Relaxed structures: BaSr2Ga2Al3

In BaSr2Ga2Al3, one Ga atom in 8 was replaced by Hg or Tl. All runs used one cell of 32 atoms, in which the atoms and the lattice relaxed.

BaSr2Ga2Al3 (P63/mmc), relaxed in r2SCAN:
{"group": "P6_3/mmc", "cell": {"a": 5.797, "c": 14.396}, "sites": [["Al", "6h", 0.1617, 0.3234, 0.75], ["Ba", "2a", 0, 0, 0], ["Ga", "4f", "1/3", "2/3", 0.6074], ["Sr", "4f", "1/3", "2/3", 0.1231]]}

BaSr2Ga2Al3 (P63/mmc), relaxed in PBEsol:
{"group": "P6_3/mmc", "cell": {"a": 5.744, "c": 14.21}, "sites": [["Al", "6h", 0.1616, 0.3231, 0.25], ["Ba", "2a", 0, 0, 0], ["Ga", "4f", "1/3", "2/3", 0.1049], ["Sr", "4f", "1/3", "2/3", 0.6235]]}

BaSr2Ga2Al3 (P63/mmc), relaxed in r2SCAN+D3(BJ)-ATM:
{"group": "P6_3/mmc", "cell": {"a": 5.767, "c": 14.324}, "sites": [["Al", "6h", 0.1617, 0.3234, 0.25], ["Ba", "2a", 0, 0, 0], ["Ga", "4f", "1/3", "2/3", 0.107], ["Sr", "4f", "1/3", "2/3", 0.6229]]}

Hg substituting for Ga in BaSr2Ga2Al3 (P63/mmc), 1 in 8, relaxed in r2SCAN:
32
Lattice="5.8064 0 0 -2.9032 5.0285 0 0 0 28.9074" pbc="T T T"
Ga 2.903 1.676 1.525
Sr 0 3.352 1.746
Al 1.405 0.811 3.569
Al 4.401 0.811 3.569
Al 2.903 3.406 3.569
Sr 0 3.352 5.387
Ga 2.903 1.676 5.626
Ba 0 0 7.173
Hg 0 3.352 8.714
Sr 2.903 1.676 9.004
Al 0 1.609 10.914
Al -1.51 4.224 10.914
Al 1.51 4.224 10.914
Sr 2.903 1.676 12.705
Ga 0 3.352 12.932
Ba 0 0 14.46
Ga 2.903 1.676 16.044
Sr 0 3.352 16.269
Al 1.408 0.813 18.096
Al 4.398 0.813 18.096
Al 2.903 3.403 18.096
Sr 0 3.352 19.92
Ga 2.903 1.676 20.146
Ba 0 0 21.686
Ga 0 3.352 23.24
Sr 2.903 1.676 23.465
Al 0 1.626 25.288
Al -1.495 4.216 25.288
Al 1.495 4.216 25.288
Sr 2.903 1.676 27.11
Ga 0 3.352 27.336
Ba 0 0 28.883

Hg substituting for Ga in BaSr2Ga2Al3 (P63/mmc), 1 in 8, relaxed in PBEsol:
32
Lattice="5.7554 0 0 -2.8777 4.9843 0 0 0 28.5281" pbc="T T T"
Ga 2.878 1.661 1.472
Sr 0 3.323 1.728
Al 1.392 0.804 3.524
Al 4.363 0.804 3.524
Al 2.878 3.377 3.524
Sr 0 3.323 5.311
Ga 2.878 1.661 5.588
Ba 0 0 7.064
Hg 0 3.323 8.577
Sr 2.878 1.661 8.892
Al 0 1.594 10.77
Al -1.497 4.187 10.77
Al 1.497 4.187 10.77
Sr 2.878 1.661 12.532
Ga 0 3.323 12.796
Ba 0 0 14.277
Ga 2.878 1.661 15.797
Sr 0 3.323 16.057
Al 1.394 0.805 17.857
Al 4.361 0.805 17.857
Al 2.878 3.374 17.857
Sr 0 3.323 19.653
Ga 2.878 1.661 19.915
Ba 0 0 21.4
Ga 0 3.323 22.901
Sr 2.878 1.661 23.162
Al 0 1.61 24.957
Al -1.484 4.179 24.957
Al 1.484 4.179 24.957
Sr 2.878 1.661 26.751
Ga 0 3.323 27.012
Ba 0 0 28.505

Hg substituting for Ga in BaSr2Ga2Al3 (P63/mmc), 1 in 8, relaxed in r2SCAN+D3(BJ)-ATM:
32
Lattice="5.7769 0 0 -2.8884 5.0029 0 0 0 28.7591" pbc="T T T"
Ga 2.888 1.668 1.511
Sr 0 3.335 1.735
Al 1.398 0.807 3.552
Al 4.378 0.807 3.552
Al 2.888 3.388 3.552
Sr 0 3.335 5.364
Ga 2.888 1.668 5.604
Ba 0 0 7.137
Hg 0 3.335 8.665
Sr 2.888 1.668 8.954
Al 0 1.6 10.857
Al -1.503 4.203 10.857
Al 1.503 4.203 10.857
Sr 2.888 1.668 12.642
Ga 0 3.335 12.871
Ba 0 0 14.388
Ga 2.888 1.668 15.954
Sr 0 3.335 16.181
Al 1.401 0.809 18.002
Al 4.376 0.809 18.002
Al 2.888 3.385 18.002
Sr 0 3.335 19.82
Ga 2.888 1.668 20.049
Ba 0 0 21.575
Ga 0 3.335 23.114
Sr 2.888 1.668 23.341
Al 0 1.617 25.159
Al -1.488 4.194 25.159
Al 1.488 4.194 25.159
Sr 2.888 1.668 26.975
Ga 0 3.335 27.202
Ba 0 0 28.735

Tl substituting for Ga in BaSr2Ga2Al3 (P63/mmc), 1 in 8, relaxed in r2SCAN:
32
Lattice="5.8142 0 0 -2.9071 5.0353 0 0 0 28.9657" pbc="T T T"
Ga 2.907 1.678 1.508
Sr 0 3.357 1.719
Al 1.408 0.813 3.551
Al 4.406 0.813 3.551
Al 2.907 3.41 3.551
Sr 0 3.357 5.332
Ga 2.907 1.678 5.616
Ba 0 0 7.046
Tl 0 3.357 8.685
Sr 2.907 1.678 9.073
Al 0 1.611 10.983
Al -1.512 4.23 10.983
Al 1.512 4.23 10.983
Sr 2.907 1.678 12.771
Ga 0 3.357 13.011
Ba 0 0 14.562
Ga 2.907 1.678 16.1
Sr 0 3.357 16.323
Al 1.409 0.814 18.148
Al 4.405 0.814 18.148
Al 2.907 3.408 18.148
Sr 0 3.357 19.969
Ga 2.907 1.678 20.196
Ba 0 0 21.734
Ga 0 3.357 23.284
Sr 2.907 1.678 23.51
Al 0 1.627 25.333
Al -1.498 4.222 25.333
Al 1.498 4.222 25.333
Sr 2.907 1.678 27.155
Ga 0 3.357 27.382
Ba 0 0 28.913

Tl substituting for Ga in BaSr2Ga2Al3 (P63/mmc), 1 in 8, relaxed in PBEsol:
32
Lattice="5.7612 0 0 -2.8806 4.9894 0 0 0 28.5985" pbc="T T T"
Ga 2.881 1.663 1.452
Sr 0 3.326 1.699
Al 1.394 0.805 3.505
Al 4.367 0.805 3.505
Al 2.881 3.379 3.505
Sr 0 3.326 5.253
Ga 2.881 1.663 5.583
Ba 0 0 6.934
Tl 0 3.326 8.542
Sr 2.881 1.663 8.962
Al 0 1.599 10.846
Al -1.496 4.19 10.846
Al 1.496 4.19 10.846
Sr 2.881 1.663 12.606
Ga 0 3.326 12.888
Ba 0 0 14.387
Ga 2.881 1.663 15.863
Sr 0 3.326 16.125
Al 1.395 0.805 17.92
Al 4.366 0.805 17.92
Al 2.881 3.378 17.92
Sr 0 3.326 19.713
Ga 2.881 1.663 19.977
Ba 0 0 21.459
Ga 0 3.326 22.955
Sr 2.881 1.663 23.217
Al 0 1.61 25.012
Al -1.486 4.184 25.012
Al 1.486 4.184 25.012
Sr 2.881 1.663 26.807
Ga 0 3.326 27.068
Ba 0 0 28.541

Tl substituting for Ga in BaSr2Ga2Al3 (P63/mmc), 1 in 8, relaxed in r2SCAN+D3(BJ)-ATM:
32
Lattice="5.7845 0 0 -2.8923 5.0095 0 0 0 28.8213" pbc="T T T"
Ga 2.892 1.67 1.494
Sr 0 3.34 1.708
Al 1.401 0.809 3.534
Al 4.384 0.809 3.534
Al 2.892 3.392 3.534
Sr 0 3.34 5.309
Ga 2.892 1.67 5.596
Ba 0 0 7.014
Tl 0 3.34 8.637
Sr 2.892 1.67 9.023
Al 0 1.603 10.927
Al -1.504 4.208 10.927
Al 1.504 4.208 10.927
Sr 2.892 1.67 12.711
Ga 0 3.34 12.952
Ba 0 0 14.49
Ga 2.892 1.67 16.013
Sr 0 3.34 16.237
Al 1.402 0.809 18.057
Al 4.382 0.809 18.057
Al 2.892 3.391 18.057
Sr 0 3.34 19.873
Ga 2.892 1.67 20.101
Ba 0 0 21.626
Ga 0 3.34 23.162
Sr 2.892 1.67 23.389
Al 0 1.619 25.207
Al -1.49 4.2 25.207
Al 1.49 4.2 25.207
Sr 2.892 1.67 27.024
Ga 0 3.34 27.251
Ba 0 0 28.77
